Relaxed point defects in MgCdTe2 (R3m)

Each is one defect in a periodic cell, named by the atoms that it adds and removes. Nearby atoms may have rearranged, and its site needn't be the most stable one. Unless it was free, the lattice is the bulk crystal's, which may come from another functional.

One Te vacancy (Cd12Mg12Te23, charge +2), relaxed in r2SCAN:
47
Lattice="-9.2161 2.6605 -7.5053 -2.304 -9.3116 -7.5053 -11.5201 1.3302 7.5053" pbc="T T T"
Cd -12.088 -3.665 -11.524
Te -13.832 -5.385 -10.278
Mg -18.388 -5.346 -7.516
Mg -13.822 -5.282 -7.473
Mg -11.577 -1.356 -7.475
Mg -9.196 -5.309 -6.775
Te -16.104 -6.66 -6.662
Te -18.442 -2.666 -6.703
Te -11.553 1.313 -6.658
Te -11.542 -6.661 -6.617
Te -6.856 -6.682 -6.611
Te -13.863 -2.655 -6.61
Te -9.215 -2.597 -6.61
Cd -17.852 -2.324 -4.037
Cd -6.918 0.684 -4.017
Cd -16.093 -6.671 -3.863
Cd -11.574 1.3 -3.856
Cd -11.563 -6.673 -3.759
Cd -13.781 -2.661 -3.772
Cd -4.581 -2.642 -3.761
Cd -16.105 1.372 -3.771
Cd -6.906 -6.676 -3.741
Cd -9.236 -2.644 -3.739
Te -6.901 -3.984 -2.853
Te -9.236 -7.96 -2.804
Te -16.099 -4.039 -2.808
Te -11.515 -4.015 -2.802
Te -2.265 -3.96 -2.772
Te -13.843 -0.01 -2.81
Te -9.277 0.025 -2.772
Te -4.563 0.023 -2.773
Te -18.458 0.054 -2.809
Mg -6.91 -3.988 -0.072
Mg -16.131 -3.942 -0.024
Mg -11.52 -3.937 -0.009
Mg -18.389 -0.027 -0.025
Mg -13.823 0.001 -0.024
Mg -9.18 -0.015 0.034
Mg -4.659 -0.035 0.027
Mg -0.053 -0.029 0.001
Te -13.821 -5.322 0.812
Te -11.517 -1.302 0.845
Te -18.435 2.665 0.812
Te -6.924 -1.365 0.896
Te -16.108 -1.321 0.901
Cd -11.523 -1.289 3.644
Te -11.546 1.317 4.717

One Te vacancy (Cd12Mg12Te23, charge -1, atomic moments summing to 0.5 μB), relaxed in r2SCAN:
47
Lattice="-9.2161 2.6605 -7.5053 -2.304 -9.3116 -7.5053 -11.5201 1.3302 7.5053" pbc="T T T"
Cd -8.945 -7.44 -11.259
Cd -10.908 -4.034 -11.254
Te -13.548 -5.252 -10.366
Mg -18.443 -5.314 -7.572
Mg -13.83 -5.296 -7.578
Mg -11.569 -1.306 -7.552
Mg -16.23 -1.387 -7.466
Mg -9.184 -5.298 -7.025
Te -6.86 -6.683 -6.632
Te -16.113 -6.628 -6.635
Te -11.525 -6.649 -6.627
Te -18.531 -2.716 -6.559
Te -13.862 -2.655 -6.625
Te -9.217 -2.594 -6.626
Te -11.503 1.343 -6.621
Cd -19.579 -3.329 -3.767
Cd -14.015 -2.695 -3.752
Cd -4.604 -2.662 -3.768
Cd -16.255 1.179 -3.752
Cd -11.466 1.365 -3.751
Cd -6.751 -6.699 -3.743
Cd -16.106 -6.557 -3.734
Cd -11.445 -6.608 -3.731
Cd -9.178 -2.492 -3.736
Te -9.145 -8.055 -2.877
Te -16.447 -3.886 -2.885
Te -11.548 -3.893 -2.875
Te -18.505 -0.325 -2.887
Te -9.02 0.21 -2.859
Te -6.949 -4.01 -2.794
Te -2.287 -3.993 -2.831
Te -13.811 0.008 -2.817
Te -4.601 0.01 -2.832
Mg -16.099 -3.969 -0.118
Mg -11.523 -4.003 -0.064
Mg -18.402 0.017 -0.12
Mg -9.199 -0.011 -0.07
Mg -13.789 -7.958 -0.037
Mg -4.613 -0.054 -0.049
Mg -13.811 0.011 -0.001
Te -18.419 2.655 0.848
Te -13.825 -5.303 0.854
Te -6.929 -1.363 0.877
Te -16.13 -1.329 0.869
Te -11.497 -1.325 0.866
Cd -11.431 -1.355 3.766
Te -11.482 1.353 4.661

One Te vacancy (Cd12Mg12Te23, charge -3, atomic moments summing to 0.4 μB), relaxed in r2SCAN:
47
Lattice="-9.2161 2.6605 -7.5053 -2.304 -9.3116 -7.5053 -11.5201 1.3302 7.5053" pbc="T T T"
Cd -8.846 -7.084 -10.556
Cd -10.562 -4.115 -10.505
Te -13.656 -5.215 -10.387
Mg -9.369 -5.406 -8.069
Mg -13.857 -5.334 -7.614
Mg -11.507 -1.295 -7.567
Mg -18.52 -5.363 -7.541
Mg -22.952 -5.265 -7.448
Te -11.549 -6.666 -6.672
Te -7.006 -6.618 -6.747
Te -9.238 -2.753 -6.734
Te -18.488 -2.692 -6.678
Te -13.849 -2.656 -6.664
Te -16.149 -6.651 -6.627
Te -11.497 1.35 -6.597
Cd -6.827 -6.7 -3.875
Cd -9.213 -2.547 -3.867
Cd -11.481 -6.627 -3.815
Cd -19.226 -3.139 -3.767
Cd -13.951 -2.695 -3.787
Cd -4.589 -2.648 -3.815
Cd -16.226 1.23 -3.788
Cd -16.143 -6.632 -3.715
Cd -11.429 1.393 -3.705
Te -9.191 -8.04 -2.864
Te -6.956 -4.013 -2.88
Te -16.319 -3.933 -2.856
Te -11.552 -3.935 -2.863
Te -18.482 -0.209 -2.856
Te -9.043 0.113 -2.88
Te -2.341 -3.994 -2.843
Te -13.813 0.008 -2.83
Te -4.635 -0.024 -2.848
Mg -6.975 -4.029 -0.067
Mg -9.244 -0.019 -0.107
Mg -4.576 -0.004 -0.067
Mg -16.08 -4.073 -0.046
Mg -11.603 -4.046 -0.034
Mg -13.847 -0.014 -0.009
Mg -18.483 0.078 -0.046
Te -16.168 -1.353 0.817
Te -6.922 -1.355 0.841
Te -11.528 -1.348 0.878
Te -13.816 -5.316 1.045
Te -18.426 2.665 1.036
Cd -11.509 -1.354 3.793
Te -11.489 1.349 4.717

One Mg vacancy (Cd12Mg11Te24, charge -2), relaxed in r2SCAN:
47
Lattice="-9.2161 2.6605 -7.5053 -2.304 -9.3116 -7.5053 -11.5201 1.3302 7.5053" pbc="T T T"
Cd -11.497 -3.952 -11.435
Te -13.792 -5.329 -10.332
Te -9.234 -5.337 -10.321
Mg -18.507 -5.385 -7.467
Mg -13.819 -5.329 -7.539
Mg -9.19 -5.306 -7.526
Mg -16.139 -1.34 -7.503
Mg -11.536 -1.236 -7.472
Te -11.42 1.386 -6.692
Te -6.896 -6.657 -6.638
Te -16.123 -6.648 -6.627
Te -11.505 -6.643 -6.627
Te -18.439 -2.67 -6.627
Te -13.823 -2.67 -6.618
Te -9.213 -2.644 -6.635
Cd -11.528 1.323 -3.925
Cd -6.863 1.322 -3.93
Cd -16.005 -6.736 -3.759
Cd -11.633 -6.724 -3.759
Cd -6.892 -6.67 -3.79
Cd -18.435 -2.67 -3.77
Cd -13.827 -2.687 -3.752
Cd -9.221 -2.639 -3.787
Cd -4.56 -2.639 -3.765
Cd -16.145 1.329 -3.754
Te -9.223 -7.968 -2.8
Te -16.137 -4.023 -2.793
Te -11.506 -4.015 -2.797
Te -6.903 -3.989 -2.81
Te -2.279 -4.003 -2.793
Te -18.458 -0.002 -2.794
Te -13.818 -0.005 -2.801
Te -9.207 0.028 -2.826
Te -4.601 0.02 -2.792
Mg -16.02 -4.036 0.042
Mg -11.61 -4.033 0.041
Mg -4.534 -0.063 0.034
Mg -13.828 -0.006 0.009
Mg -9.22 0.006 -0.032
Mg -18.415 0.111 0.041
Te -13.811 -5.468 0.812
Te -18.546 2.74 0.811
Te -16.139 -1.339 0.882
Te -11.513 -1.334 0.879
Te -6.919 -1.329 0.886
Cd -11.524 -1.194 3.747
Te -11.514 1.327 4.91

One Mg vacancy (Cd12Mg11Te24, charge -1, atomic moments summing to 0.6 μB), relaxed in r2SCAN:
47
Lattice="-9.2161 2.6605 -7.5053 -2.304 -9.3116 -7.5053 -11.5201 1.3302 7.5053" pbc="T T T"
Cd -11.493 -3.979 -11.452
Te -13.793 -5.329 -10.334
Te -9.247 -5.344 -10.313
Mg -13.81 -5.319 -7.523
Mg -9.197 -5.312 -7.501
Mg -16.141 -1.343 -7.501
Mg -11.52 -1.27 -7.498
Mg -18.513 -5.386 -7.432
Te -11.435 1.378 -6.739
Te -11.518 -6.657 -6.582
Te -6.898 -6.653 -6.632
Te -16.113 -6.647 -6.608
Te -18.444 -2.673 -6.616
Te -13.819 -2.661 -6.62
Te -9.209 -2.651 -6.631
Cd -11.483 1.348 -3.928
Cd -6.887 1.342 -3.949
Cd -6.897 -6.662 -3.785
Cd -18.443 -2.675 -3.766
Cd -13.824 -2.676 -3.763
Cd -9.213 -2.65 -3.785
Cd -4.563 -2.641 -3.786
Cd -16.137 1.326 -3.766
Cd -16.07 -6.691 -3.74
Cd -11.558 -6.679 -3.7
Te -9.21 -7.987 -2.77
Te -16.135 -4.002 -2.783
Te -11.515 -3.992 -2.768
Te -6.899 -3.988 -2.809
Te -2.291 -4.025 -2.818
Te -18.441 -0.011 -2.786
Te -13.789 0.015 -2.831
Te -9.205 0.023 -2.831
Te -4.631 0.022 -2.822
Mg -13.812 0.005 -0.004
Mg -9.206 0.003 -0.02
Mg -4.556 -0.033 0.005
Mg -18.411 0.104 0.047
Mg -16.024 -4.027 0.051
Mg -11.613 -4.035 0.075
Te -13.826 -5.505 0.777
Te -18.59 2.747 0.773
Te -16.122 -1.327 0.867
Te -11.509 -1.323 0.896
Te -6.909 -1.332 0.881
Cd -11.519 -1.268 3.763
Te -11.531 1.317 4.864

One interstitial Te atom (Cd12Mg12Te25, charge -2), loosely relaxed in r2SCAN:
49
Lattice="-9.2161 2.6605 -7.5053 -2.304 -9.3116 -7.5053 -11.5201 1.3302 7.5053" pbc="T T T"
Cd -11.612 -4.319 -11.529
Te -9.191 -5.304 -10.42
Te -13.846 -5.345 -10.121
Mg -9.099 -5.252 -7.629
Mg -11.517 -0.975 -7.582
Mg -18.429 -5.328 -7.531
Mg -13.799 -5.229 -7.362
Te -11.39 -6.568 -6.778
Te -6.867 -6.729 -6.698
Te -18.424 -2.651 -6.665
Te -9.261 -2.58 -6.698
Te -16.13 -6.639 -6.571
Te -13.764 -2.541 -6.611
Te -11.509 1.338 -5.825
Cd -11.121 -6.408 -3.97
Cd -7.217 1.416 -4.016
Cd -6.771 -6.659 -3.852
Cd -9.153 -2.52 -3.853
Cd -13.848 -2.711 -3.782
Cd -18.387 -2.63 -3.811
Cd -16.183 1.342 -3.787
Cd -16.14 -6.895 -3.673
Cd -4.58 -2.655 -3.714
Cd -11.738 1.202 -3.13
Te -2.421 -4.431 -3.016
Te -5.026 0.113 -3.013
Te -16.151 -4.099 -2.857
Te -18.536 0.042 -2.858
Te -9.064 -7.974 -2.826
Te -6.951 -4.007 -2.826
Te -11.438 -3.845 -2.824
Te -14.099 -0.154 -2.578
Te -9.238 0.006 -2.614
Te -2.196 -1.289 -1.666
Mg -0.21 -0.123 -0.22
Mg -16.125 -4.002 -0.056
Mg -4.288 -0.178 -0.082
Mg -18.444 0.016 -0.058
Mg -11.531 -3.978 -0.022
Mg -6.899 -3.978 -0.024
Mg -9.129 -0.014 0.148
Mg -13.878 -0.024 0.168
Te -13.832 -5.435 0.669
Te -18.53 2.716 0.674
Te -16.204 -1.368 0.911
Te -11.518 -1.328 0.936
Te -6.78 -1.33 0.889
Cd -11.746 -1.222 3.835
Te -11.062 1.601 4.361

One interstitial Te atom (Cd12Mg12Te25, charge -1, atomic moments summing to 0.6 μB), loosely relaxed in r2SCAN:
49
Lattice="-9.2161 2.6605 -7.5053 -2.304 -9.3116 -7.5053 -11.5201 1.3302 7.5053" pbc="T T T"
Cd -11.558 -4.192 -11.546
Te -9.211 -5.321 -10.435
Te -13.828 -5.243 -10.175
Mg -18.44 -5.31 -7.581
Mg -9.142 -5.276 -7.64
Mg -13.804 -5.205 -7.413
Mg -11.491 -1.086 -7.411
Te -11.443 -6.6 -6.811
Te -6.887 -6.678 -6.681
Te -16.13 -6.614 -6.668
Te -18.422 -2.651 -6.695
Te -9.227 -2.623 -6.68
Te -13.78 -2.543 -6.597
Te -11.441 1.39 -5.705
Cd -11.342 -6.547 -4.01
Cd -7.097 1.39 -4.034
Cd -18.415 -2.65 -3.851
Cd -16.202 -6.744 -3.805
Cd -6.855 -6.65 -3.838
Cd -13.828 -2.678 -3.771
Cd -9.186 -2.61 -3.838
Cd -4.576 -2.648 -3.751
Cd -16.15 1.337 -3.775
Te -2.35 -4.297 -2.993
Te -4.886 0.107 -2.988
Te -9.172 -7.961 -2.87
Te -16.152 -4.036 -2.865
Te -11.48 -3.96 -2.87
Te -18.49 0.006 -2.869
Cd -11.632 1.269 -2.938
Te -6.922 -3.995 -2.827
Te -9.154 -0.037 -2.672
Te -14.023 -0.11 -2.598
Te -2.305 -1.346 -1.252
Mg -16.134 -3.991 -0.069
Mg -11.517 -3.996 -0.076
Mg -18.439 0.003 -0.073
Mg -6.896 -3.976 -0.036
Mg -4.378 -0.097 0.086
Mg -9.112 -0.032 0.092
Mg -13.876 -0.024 0.156
Te -13.83 -5.395 0.654
Te -18.502 2.697 0.659
Te -11.495 -1.343 0.839
Te -16.193 -1.361 0.895
Te -6.793 -1.342 0.904
Cd -11.647 -1.34 3.706
Te -11.316 1.455 4.365
Mg -11.647 1.259 7.303

Te in place of one Mg atom (Cd12Mg11Te25, charge +2), loosely relaxed in r2SCAN:
48
Lattice="-9.2161 2.6605 -7.5053 -2.304 -9.3116 -7.5053 -11.5201 1.3302 7.5053" pbc="T T T"
Cd -11.52 -4.018 -11.136
Te -13.856 -5.309 -10.296
Te -9.186 -5.301 -10.287
Mg -18.331 -5.241 -7.552
Mg -11.525 -1.44 -7.553
Mg -13.833 -5.313 -7.495
Mg -9.237 -5.326 -7.488
Mg -4.71 -5.278 -7.548
Mg -6.932 -1.431 -7.546
Te -16.13 -6.67 -6.624
Te -11.544 -6.667 -6.641
Te -6.93 -6.644 -6.618
Te -13.836 -2.66 -6.633
Te -9.226 -2.668 -6.619
Te -18.411 -2.642 -6.61
Te -11.696 1.238 -6.556
Cd -16.237 -6.566 -3.811
Cd -11.382 -6.579 -3.832
Cd -6.922 -6.63 -3.786
Cd -9.206 -2.681 -3.788
Cd -4.653 -2.684 -3.797
Cd -18.408 -2.649 -3.784
Cd -13.807 -2.642 -3.812
Cd -16.1 1.333 -3.808
Cd -11.513 1.337 -3.646
Cd -6.944 1.346 -3.63
Te -9.201 -8.001 -2.81
Te -16.105 -3.965 -2.809
Te -11.53 -3.976 -2.818
Te -6.926 -3.996 -2.797
Te -2.333 -3.979 -2.828
Te -18.395 0.003 -2.807
Te -13.833 -0.009 -2.809
Te -9.226 -0.034 -2.79
Te -4.616 -0.024 -2.831
Mg -11.408 -3.943 -0.054
Mg -4.714 0.064 -0.052
Mg -6.902 -3.979 -0.008
Mg -13.835 -0.007 -0.018
Mg -9.217 -0.013 0.01
Te -16.128 -1.324 0.879
Te -11.538 -1.324 0.884
Te -6.92 -1.334 0.876
Te -13.802 -5.164 0.95
Te -18.294 2.611 0.95
Cd -11.498 -1.476 3.694
Te -11.515 1.33 4.519
Te -11.528 1.33 7.459

Te in place of one Mg atom (Cd12Mg11Te25, charge +1, atomic moments summing to 0.6 μB), loosely relaxed in r2SCAN:
48
Lattice="-9.2161 2.6605 -7.5053 -2.304 -9.3116 -7.5053 -11.5201 1.3302 7.5053" pbc="T T T"
Cd -11.508 -3.982 -11.293
Te -13.821 -5.281 -10.295
Te -9.202 -5.255 -10.275
Te -9.24 2.05 -7.748
Mg -4.595 -5.35 -7.495
Mg -13.828 -5.327 -7.502
Mg -9.214 -5.271 -7.483
Mg -18.325 -5.21 -7.542
Mg -11.563 -1.421 -7.524
Mg -6.884 -1.38 -7.503
Te -11.513 -6.64 -6.656
Te -16.126 -6.665 -6.638
Te -6.922 -6.61 -6.612
Te -13.861 -2.688 -6.62
Te -18.415 -2.611 -6.592
Te -9.218 -2.615 -6.606
Te -11.823 1.202 -6.503
Cd -6.897 -6.618 -3.777
Cd -16.252 -6.532 -3.822
Cd -11.392 -6.549 -3.84
Cd -4.61 -2.669 -3.783
Cd -18.409 -2.611 -3.754
Cd -13.805 -2.645 -3.793
Cd -9.19 -2.645 -3.77
Cd -16.125 1.354 -3.789
Cd -11.544 1.362 -3.637
Cd -6.919 1.394 -3.62
Te -9.201 -7.964 -2.809
Te -11.511 -3.954 -2.802
Te -6.908 -3.973 -2.786
Te -2.302 -3.978 -2.808
Te -16.115 -3.944 -2.783
Te -13.859 -0.001 -2.793
Te -9.224 0.013 -2.795
Te -4.609 -0.007 -2.8
Te -18.433 0.052 -2.788
Mg -11.506 -4.012 -0.012
Mg -6.906 -3.964 0.007
Mg -13.858 -0.015 0
Mg -9.241 0.004 0.003
Mg -4.734 0.091 -0.023
Te -11.545 -1.346 0.825
Te -13.803 -5.336 0.884
Te -16.119 -1.368 0.894
Te -6.95 -1.315 0.888
Te -18.164 2.591 1.012
Cd -11.52 -1.402 3.638
Te -11.525 1.374 4.404

Mg in place of one Te atom (Cd12Mg13Te23, charge +2), loosely relaxed in r2SCAN:
48
Lattice="-9.2161 2.6605 -7.5053 -2.304 -9.3116 -7.5053 -11.5201 1.3302 7.5053" pbc="T T T"
Cd -11.678 -3.831 -11.278
Te -13.737 -5.38 -10.287
Mg -18.318 -5.315 -7.637
Mg -13.807 -5.307 -7.471
Mg -11.572 -1.35 -7.475
Mg -9.162 -5.29 -6.962
Te -6.846 -6.671 -6.623
Te -16.106 -6.638 -6.619
Te -11.487 -6.629 -6.638
Te -18.48 -2.692 -6.587
Te -13.861 -2.666 -6.622
Te -9.205 -2.598 -6.619
Te -11.545 1.312 -6.633
Mg -20.715 -3.98 -5.382
Cd -16.102 -6.618 -3.781
Cd -11.463 -6.621 -3.762
Cd -13.918 -2.643 -3.791
Cd -16.166 1.207 -3.792
Cd -11.544 1.276 -3.814
Cd -6.837 -6.698 -3.744
Cd -4.647 -2.662 -3.737
Cd -9.192 -2.551 -3.741
Cd -6.804 1.43 -3.657
Cd -18.888 -2.997 -3.414
Te -9.186 -8.057 -2.891
Te -11.542 -3.926 -2.888
Te -16.232 -3.974 -2.782
Te -6.949 -4.019 -2.804
Te -2.27 -3.936 -2.77
Te -18.471 -0.176 -2.791
Te -13.827 -0.009 -2.784
Te -4.574 0.024 -2.768
Te -9.149 0.131 -2.797
Mg -11.432 -3.869 -0.129
Mg -0.08 -0.08 -0.111
Mg -6.921 -3.997 -0.006
Mg -16.132 -3.934 -0.012
Mg -18.384 -0.043 -0.014
Mg -13.801 0.022 0.014
Mg -9.193 0.015 0.012
Mg -4.65 -0.037 0.025
Te -13.708 -5.359 0.864
Te -6.939 -1.361 0.879
Te -16.091 -1.317 0.929
Te -11.499 -1.295 0.885
Te -18.398 2.741 0.89
Cd -11.438 -1.342 3.721
Te -11.485 1.339 4.642

Mg in place of one Te atom (Cd12Mg13Te23, charge +4), relaxed in r2SCAN:
48
Lattice="-9.2161 2.6605 -7.5053 -2.304 -9.3116 -7.5053 -11.5201 1.3302 7.5053" pbc="T T T"
Cd -11.496 -3.704 -11.374
Te -13.838 -5.314 -10.372
Te -9.202 -5.311 -10.379
Mg -11.513 -6.642 -10.018
Mg -14.478 -4.983 -7.701
Mg -8.528 -4.921 -7.731
Mg -11.564 -1.325 -7.483
Mg -9.281 2.624 -7.456
Mg -18.417 -5.356 -7.398
Mg -4.557 -5.326 -7.417
Mg -16.084 -1.307 -7.382
Mg -6.889 -1.278 -7.419
Te -18.421 -2.652 -6.669
Te -6.858 -6.702 -6.572
Te -9.234 -2.581 -6.578
Te -11.563 1.31 -6.605
Te -16.156 -6.728 -6.531
Te -13.804 -2.655 -6.525
Cd -18.182 -2.52 -3.919
Cd -6.647 1.213 -3.871
Cd -7.118 -6.458 -3.815
Cd -9.156 -2.928 -3.82
Cd -4.576 -2.642 -3.823
Cd -11.764 1.184 -3.847
Cd -16.088 -6.611 -3.716
Cd -13.913 -2.713 -3.699
Cd -16.219 1.282 -3.702
Cd -11.478 -6.627 -2.962
Te -9.212 -0.009 -2.868
Te -9.13 -8.044 -2.709
Te -16.182 -4.018 -2.704
Te -11.533 -3.883 -2.709
Te -6.83 -3.939 -2.689
Te -2.299 -3.881 -2.739
Te -13.935 -0.062 -2.738
Te -18.479 -0.036 -2.706
Te -4.509 -0.049 -2.739
Mg -9.249 -0.74 -0.199
Mg -13.886 -0.036 0.029
Mg -4.63 -0.034 0.022
Mg -11.548 -3.961 0.108
Te -13.808 -5.364 0.885
Te -16.167 -1.351 0.9
Te -18.458 2.7 0.883
Te -11.6 -1.317 0.973
Te -6.896 -1.319 0.979
Cd -11.464 -1.321 3.789
Te -11.541 1.316 4.764

Mg in place of one Te atom (Cd12Mg13Te23, charge -2), relaxed in r2SCAN:
48
Lattice="-9.2161 2.6605 -7.5053 -2.304 -9.3116 -7.5053 -11.5201 1.3302 7.5053" pbc="T T T"
Mg -9.369 -5.419 -11.801
Te -14.041 -5.297 -10.378
Cd -11.34 -4.176 -10.223
Mg -9.287 -5.365 -8.606
Mg -13.87 -5.355 -7.585
Mg -18.438 -5.23 -7.549
Mg -11.456 -1.284 -7.549
Mg -4.477 -5.406 -7.417
Mg -6.919 -1.178 -7.413
Te -6.995 -6.555 -6.872
Te -9.175 -2.779 -6.869
Te -11.472 -6.623 -6.837
Te -13.785 -2.655 -6.689
Te -16.165 -6.645 -6.613
Te -18.334 -2.602 -6.628
Te -11.454 1.37 -6.617
Cd -11.562 -6.676 -3.991
Cd -7.032 -6.611 -4.023
Cd -9.238 -2.79 -4.02
Cd -13.795 -2.678 -3.829
Cd -4.587 -2.651 -3.844
Cd -11.498 1.345 -3.754
Cd -16.129 1.364 -3.831
Cd -16.159 -6.609 -3.736
Cd -18.684 -2.806 -3.392
Te -9.271 -7.939 -2.872
Te -11.513 -4.061 -2.871
Te -6.917 -3.996 -2.914
Te -9.311 -0.202 -2.871
Te -2.346 -3.946 -2.819
Te -4.59 -0.06 -2.822
Te -13.843 -0.011 -2.838
Te -16.033 -3.973 -2.721
Te -18.367 0.071 -2.718
Cd -6.989 1.57 -2.716
Mg -6.879 -3.971 -0.102
Mg -9.271 -0.022 -0.08
Mg -13.735 -7.927 -0.021
Mg -11.448 -4.043 -0.043
Mg -13.815 0.004 -0.021
Mg -4.536 0.033 -0.047
Te -16.124 -1.332 0.828
Te -6.889 -1.296 0.815
Te -11.533 -1.367 0.894
Te -18.384 2.858 1.144
Te -13.632 -5.377 1.151
Cd -11.496 -1.383 3.771
Te -11.513 1.333 4.667

Mg in place of one Te atom (Cd12Mg13Te23, charge -4), relaxed in r2SCAN:
48
Lattice="-9.2161 2.6605 -7.5053 -2.304 -9.3116 -7.5053 -11.5201 1.3302 7.5053" pbc="T T T"
Te -13.765 -5.302 -10.341
Cd -9.27 -6.966 -10.176
Cd -10.664 -4.538 -10.215
Mg -9.141 -5.268 -7.794
Mg -18.449 -5.316 -7.687
Mg -13.826 -5.371 -7.582
Mg -11.462 -1.361 -7.626
Te -16.172 -6.655 -6.665
Te -18.487 -2.697 -6.702
Te -13.822 -2.667 -6.692
Te -11.56 1.313 -6.681
Te -11.515 -6.643 -6.602
Te -6.853 -6.622 -6.589
Te -9.167 -2.616 -6.585
Mg -20.727 -4.027 -5.087
Cd -11.684 -6.745 -3.802
Cd -6.807 -6.616 -3.759
Cd -13.814 -2.707 -3.818
Cd -9.141 -2.598 -3.751
Cd -16.168 1.364 -3.826
Cd -11.479 1.354 -3.763
Cd -16.313 -6.574 -3.749
Cd -4.289 -2.474 -3.616
Te -9.227 -7.919 -2.944
Te -2.271 -4.323 -2.885
Te -11.478 -4.036 -2.929
Te -16.162 -3.897 -2.891
Te -18.368 -0.081 -2.896
Te -13.837 -0.004 -2.865
Te -4.885 0.201 -2.898
Te -6.802 -3.928 -2.84
Te -9.172 0.037 -2.841
Cd -19.206 -3.109 -2.727
Mg -11.527 -4.016 -0.164
Mg -16.071 -3.994 -0.102
Mg -6.953 -4.014 -0.068
Mg -18.402 0.036 -0.105
Mg -13.854 -0.022 -0.055
Mg -9.26 0.03 -0.08
Mg -4.611 0.076 -0.131
Te -13.759 -5.378 0.789
Te -11.541 -1.367 0.844
Te -6.918 -1.322 0.809
Te -18.443 2.741 0.769
Te -16.122 -1.333 0.888
Cd -11.545 -1.531 3.76
Te -11.715 1.218 4.574
Mg -11.558 1.311 7.344

Mg in place of one Te atom (Cd12Mg13Te23, charge +3, atomic moments summing to 0.3 μB), relaxed in r2SCAN:
48
Lattice="-9.2161 2.6605 -7.5053 -2.304 -9.3116 -7.5053 -11.5201 1.3302 7.5053" pbc="T T T"
Cd -12.034 -3.678 -11.372
Te -13.824 -5.412 -10.253
Mg -18.28 -5.366 -7.628
Mg -11.577 -1.367 -7.455
Mg -13.79 -5.3 -7.448
Mg -9.148 -5.28 -6.805
Te -18.457 -2.681 -6.693
Te -16.078 -6.661 -6.627
Te -6.823 -6.685 -6.575
Te -11.491 -6.635 -6.613
Te -13.86 -2.672 -6.593
Te -9.202 -2.563 -6.579
Te -11.567 1.304 -6.646
Mg -20.643 -3.957 -5.324
Cd -6.894 0.807 -3.864
Cd -16.09 -6.666 -3.822
Cd -11.52 -6.647 -3.767
Cd -18.28 -2.596 -3.792
Cd -13.852 -2.635 -3.767
Cd -16.125 1.28 -3.771
Cd -11.588 1.288 -3.85
Cd -6.885 -6.698 -3.715
Cd -4.64 -2.664 -3.716
Cd -9.231 -2.601 -3.715
Te -9.23 -8.017 -2.861
Te -11.544 -3.982 -2.856
Te -16.134 -4.037 -2.774
Te -6.946 -4.012 -2.812
Te -18.474 -0.012 -2.782
Te -13.841 -0.01 -2.776
Te -9.281 0.061 -2.751
Te -2.278 -3.914 -2.745
Te -4.541 0.004 -2.744
Mg -11.481 -3.842 -0.115
Mg -0.118 -0.068 -0.077
Mg -16.164 -3.911 -0.002
Mg -6.832 -3.946 -0.044
Mg -18.377 -0.083 -0.007
Mg -13.804 0.01 0.004
Mg -9.18 0.019 0.053
Mg -4.67 -0.028 0.052
Te -13.711 -5.36 0.899
Te -6.94 -1.357 0.909
Te -16.086 -1.311 0.946
Te -11.501 -1.283 0.878
Te -18.407 2.764 0.876
Cd -11.504 -1.304 3.682
Te -11.51 1.33 4.684

Mg in place of one Te atom (Cd12Mg13Te23, charge +1, atomic moments summing to 0.4 μB), loosely relaxed in r2SCAN:
48
Lattice="-9.2161 2.6605 -7.5053 -2.304 -9.3116 -7.5053 -11.5201 1.3302 7.5053" pbc="T T T"
Cd -11.128 -3.901 -11.074
Cd -8.804 -7.456 -11.002
Te -13.606 -5.258 -10.309
Mg -18.4 -5.376 -7.644
Mg -13.849 -5.305 -7.521
Mg -4.674 -5.281 -7.546
Mg -11.612 -1.306 -7.486
Mg -9.212 -5.296 -6.894
Te -16.136 -6.651 -6.627
Te -11.547 -6.654 -6.626
Te -6.89 -6.708 -6.616
Te -18.585 -2.745 -6.588
Te -13.902 -2.663 -6.615
Te -9.248 -2.58 -6.606
Te -11.534 1.327 -6.564
Mg -20.891 -4.021 -5.428
Cd -16.088 -6.66 -3.768
Cd -11.414 -6.59 -3.759
Cd -4.689 -2.702 -3.755
Cd -13.938 -2.63 -3.77
Cd -16.192 1.152 -3.768
Cd -6.775 -6.727 -3.737
Cd -9.161 -2.433 -3.725
Cd -11.416 1.367 -3.708
Cd -18.974 -3.164 -3.499
Te -9.16 -8.087 -2.907
Te -11.519 -3.879 -2.914
Te -16.271 -3.987 -2.817
Te -6.995 -4.04 -2.795
Te -2.309 -3.889 -2.768
Te -18.51 -0.295 -2.834
Te -13.778 0.022 -2.794
Te -4.542 -0.046 -2.766
Te -8.964 0.255 -2.829
Mg -11.544 -3.912 -0.149
Mg -18.437 -0.042 -0.056
Mg -6.978 -4.021 0
Mg -4.64 -0.088 0.019
Mg -13.825 0.001 0.004
Mg -9.207 -0.003 -0.049
Te -13.813 -5.348 0.806
Te -6.964 -1.387 0.89
Te -16.144 -1.325 0.898
Te -11.509 -1.318 0.864
Te -18.453 2.719 0.875
Cd -11.451 -1.358 3.727
Te -11.438 1.337 4.611
Mg -11.618 1.266 7.357
